Relaxed structures from a DFT study of As on Al's site in AlAs (F-43m)

They can include metastable forms and reference structures, such as a clean host or a free molecule. Learned potentials proposed many of the starting structures, and made any amorphous part.

A periodic cell (Al127As129), relaxed in r2SCAN:
256
Lattice="-11.3575 11.3575 11.3575 11.3575 -11.3575 11.3575 11.3575 11.3575 -11.3575" pbc="T T T"
Al 11.351 8.494 -8.494
Al 8.493 11.351 -8.494
As 7.098 7.098 -7.098
As 12.779 7.082 -7.082
As 9.936 9.937 -7.095
As 7.082 12.779 -7.082
Al 5.678 5.679 -5.679
Al 11.356 5.668 -5.668
Al 8.516 8.516 -5.675
Al 5.667 11.357 -5.667
As 7.1 4.26 -4.26
As 12.777 4.252 -4.252
As 4.259 7.101 -4.26
As 9.937 7.097 -4.258
As 7.097 9.938 -4.257
As 4.251 12.778 -4.252
Al 5.681 2.841 -2.841
Al 11.356 2.835 -2.835
Al 17.033 2.841 -2.841
Al 2.84 5.681 -2.841
Al 8.518 5.679 -2.838
Al 14.195 5.678 -2.838
Al 5.679 8.519 -2.838
Al 11.357 8.518 -2.839
Al 2.835 11.357 -2.835
Al 8.517 11.357 -2.839
Al 5.678 14.196 -2.838
Al 2.84 17.033 -2.841
As 1.505 1.505 -1.505
As 7.098 1.42 -1.42
As 12.778 1.418 -1.418
As 18.452 1.421 -1.42
As 4.274 4.275 -1.421
As 9.937 4.259 -1.419
As 15.615 4.26 -1.419
As 1.419 7.098 -1.42
As 7.105 7.106 -1.42
As 12.776 7.099 -1.42
As 4.258 9.938 -1.419
As 9.939 9.94 -1.42
As 1.417 12.778 -1.418
As 7.098 12.776 -1.42
As 4.26 15.615 -1.419
As 1.42 18.453 -1.42
As -0.001 0 0.001
Al 5.68 0 0
Al 11.357 0 0
Al 17.033 0 0
Al 8.517 2.839 0
Al 14.196 2.839 0
Al 2.863 2.864 0.007
Al -0.001 5.681 0
Al 5.689 5.69 0.001
Al 11.357 5.679 0
Al 2.839 8.518 0
Al 8.522 8.522 0.001
Al -0.001 11.358 0
Al 5.678 11.358 0
Al 2.839 14.197 0
Al -0.001 17.034 0
As 7.098 -1.42 1.42
As 12.778 -1.418 1.418
As 18.452 -1.421 1.421
As 4.262 1.421 1.421
As 9.936 1.418 1.418
As 15.616 1.42 1.42
As 1.42 4.262 1.421
As 7.099 4.26 1.42
As 12.777 4.259 1.419
As -1.421 7.098 1.42
As 4.259 7.1 1.42
As 9.938 7.099 1.42
As 1.417 9.937 1.418
As 7.098 9.939 1.42
As -1.418 12.778 1.418
As 4.258 12.777 1.419
As 1.419 15.617 1.42
As -1.421 18.453 1.421
As 1.505 -1.505 1.506
As -1.506 1.506 1.506
Al 5.681 -2.841 2.841
Al 11.356 -2.835 2.835
Al 17.033 -2.841 2.841
Al 8.517 0 2.84
Al 14.197 0 2.84
Al 5.681 2.841 2.841
Al 11.358 2.835 2.835
Al 17.033 2.841 2.841
Al -2.841 5.681 2.841
Al 2.84 5.682 2.841
Al 8.518 5.678 2.839
Al 14.195 5.679 2.839
Al 0 8.518 2.84
Al 5.678 8.519 2.839
Al 11.357 8.518 2.84
Al -2.836 11.357 2.835
Al 2.834 11.358 2.835
Al 8.517 11.358 2.84
Al -0.001 14.197 2.84
Al 5.679 14.196 2.839
Al -2.842 17.033 2.841
Al 2.84 17.034 2.841
Al 2.863 0.006 2.864
Al 0.006 2.864 2.864
As 7.1 -4.26 4.26
As 12.777 -4.252 4.252
As 4.275 -1.422 4.275
As 9.937 -1.419 4.259
As 15.615 -1.42 4.26
As 1.42 1.421 4.263
As 7.099 1.42 4.26
As 12.777 1.419 4.259
As -1.422 4.275 4.275
As 4.259 4.259 4.259
As 9.937 4.252 4.252
As 15.614 4.26 4.26
As -4.261 7.101 4.26
As 1.419 7.1 4.26
As 7.097 7.097 4.257
As 12.776 7.097 4.258
As -1.42 9.938 4.259
As 4.251 9.938 4.252
As 9.937 9.937 4.259
As -4.253 12.778 4.252
As 1.418 12.778 4.259
As 7.097 12.777 4.258
As -1.42 15.615 4.26
As 4.259 15.614 4.26
Al 5.678 -5.679 5.679
Al 11.356 -5.668 5.668
Al 2.84 -2.841 5.682
Al 8.518 -2.838 5.679
Al 14.195 -2.839 5.679
Al -0.001 0 5.681
Al 5.689 0.001 5.69
Al 11.357 0 5.679
Al -2.841 2.841 5.682
Al 2.84 2.841 5.682
Al 8.518 2.839 5.679
Al 14.195 2.838 5.679
Al -5.679 5.679 5.679
Al 0 5.69 5.69
Al 5.678 5.679 5.679
Al 11.357 5.668 5.668
Al -2.839 8.519 5.679
Al 2.838 8.519 5.679
Al 8.516 8.517 5.676
Al -5.668 11.357 5.668
Al -0.001 11.358 5.679
Al 5.667 11.358 5.668
Al -2.839 14.196 5.679
Al 2.838 14.196 5.679
As 7.098 -7.098 7.099
As 12.778 -7.082 7.083
As 4.26 -4.26 7.101
As 9.937 -4.258 7.098
As 1.42 -1.42 7.099
As 7.105 -1.42 7.106
As 12.776 -1.42 7.099
As -1.421 1.42 7.099
As 4.26 1.42 7.1
As 9.938 1.42 7.099
As -4.261 4.26 7.101
As 1.419 4.26 7.1
As 7.097 4.257 7.098
As 12.777 4.258 7.098
As -7.099 7.098 7.099
As -1.421 7.106 7.106
As 4.256 7.097 7.098
As 9.935 7.082 7.083
As -4.258 9.938 7.098
As 1.419 9.939 7.099
As 7.082 9.936 7.083
As -7.083 12.779 7.083
As -1.421 12.776 7.099
As 4.257 12.777 7.098
Al 11.351 -8.494 8.494
Al 8.516 -5.676 8.517
Al 5.679 -2.838 8.519
Al 11.357 -2.84 8.518
Al 2.839 0 8.518
Al 8.522 0.001 8.523
Al 0 2.839 8.518
Al 5.678 2.839 8.519
Al 11.357 2.84 8.518
Al -2.839 5.679 8.519
Al 2.838 5.678 8.519
Al 8.516 5.676 8.517
Al -5.676 8.517 8.517
Al 0 8.522 8.523
Al 5.675 8.517 8.517
Al 11.363 8.494 8.494
Al -8.495 11.351 8.494
Al -2.84 11.357 8.518
Al 2.839 11.358 8.518
Al 8.493 11.364 8.494
As 9.936 -7.095 9.937
As 7.097 -4.258 9.938
As 4.258 -1.419 9.938
As 9.939 -1.421 9.94
As 1.417 1.418 9.937
As 7.098 1.42 9.939
As -1.419 4.259 9.938
As 4.251 4.252 9.938
As 9.937 4.259 9.938
As -4.258 7.097 9.938
As 1.419 7.099 9.939
As 7.082 7.082 9.936
As -7.096 9.937 9.937
As -1.421 9.94 9.94
As 4.259 9.937 9.938
As 9.851 9.852 9.852
Al 8.493 -8.494 11.352
Al 5.667 -5.668 11.357
Al 2.835 -2.835 11.357
Al 8.517 -2.84 11.358
Al -0.001 0 11.358
Al 5.678 0 11.358
Al -2.836 2.835 11.357
Al 2.835 2.835 11.359
Al 8.517 2.84 11.358
Al -5.668 5.668 11.357
Al -0.001 5.679 11.358
Al 5.667 5.668 11.358
Al -8.495 8.494 11.352
Al -2.84 8.518 11.358
Al 2.839 8.518 11.358
Al 8.493 8.494 11.364
As 7.082 -7.082 12.779
As 4.251 -4.252 12.778
As 1.417 -1.418 12.779
As 7.098 -1.42 12.777
As -1.418 1.418 12.779
As 4.258 1.419 12.778
As -4.253 4.252 12.778
As 1.418 4.259 12.778
As 7.097 4.258 12.777
As -7.083 7.082 12.779
As -1.42 7.099 12.777
As 4.257 7.097 12.777
Al 5.678 -2.839 14.196
Al 2.839 0 14.197
Al -0.001 2.839 14.197
Al 5.679 2.838 14.196
Al -2.839 5.678 14.196
Al 2.838 5.679 14.196
As 4.259 -1.42 15.616
As 1.419 1.42 15.617
As -1.42 4.26 15.616
As 4.259 4.26 15.615
Al 2.84 -2.841 17.033
Al -0.001 0 17.034
Al -2.842 2.841 17.033
Al 2.84 2.841 17.034
As 1.42 -1.421 18.453
As -1.421 1.421 18.453
